Relaxed surfaces of CHf2In2 (R-3m)

Miller indices refer to the conventional cell with roughly a = 3.3 Å, c = 30.5 Å. A slab's termination, or an adsorbate's site, needn't be the most stable one. Unless it was free, the lattice is the bulk crystal's, which may come from another functional.

A (0001) slab (2 C, 4 Hf and 4 In atoms), relaxed in r2SCAN:
10
Lattice="3.3309 0 0 -1.6655 2.8846 0 0 0 32.4303" pbc="T T F"
In 0 0 7.46
Hf 0 1.923 9.926
C 1.665 0.962 11.165
Hf 0 0 12.363
In 0 1.923 14.817
In 0 1.923 17.613
Hf 1.665 0.962 20.067
C 0 0 21.265
Hf 0 1.923 22.504
In 1.665 0.962 24.97
